Relaxed crystal structures

Co9H (P63mc), relaxed in r2SCAN:
{"group": "P6_3mc", "cell": {"a": 7.491, "c": 4.022}, "sites": [["Co", "6c", 0.1105, 0.8895, 0.25], ["Co", "6c", 0.4464, 0.5536, 0.2543], ["Co", "6c", 0.7808, 0.2192, 0.2455], ["H", "2b", "1/3", "2/3", -0.004]]}

Co8H (P-3m1), relaxed in r2SCAN:
{"group": "P-3m1", "cell": {"a": 2.504, "c": 32.531}, "sites": [["Co", "2d", "1/3", "2/3", 0.0301], ["Co", "2d", "1/3", "2/3", 0.9027], ["Co", "2d", "1/3", "2/3", 0.1586], ["Co", "2c", 0, 0, 0.2208], ["Co", "2d", "1/3", "2/3", 0.7173], ["Co", "2d", "1/3", "2/3", 0.3449], ["Co", "2c", 0, 0, 0.4069], ["Co", "2d", "1/3", "2/3", 0.531], ["H", "2c", 0, 0, 0.0629]]}
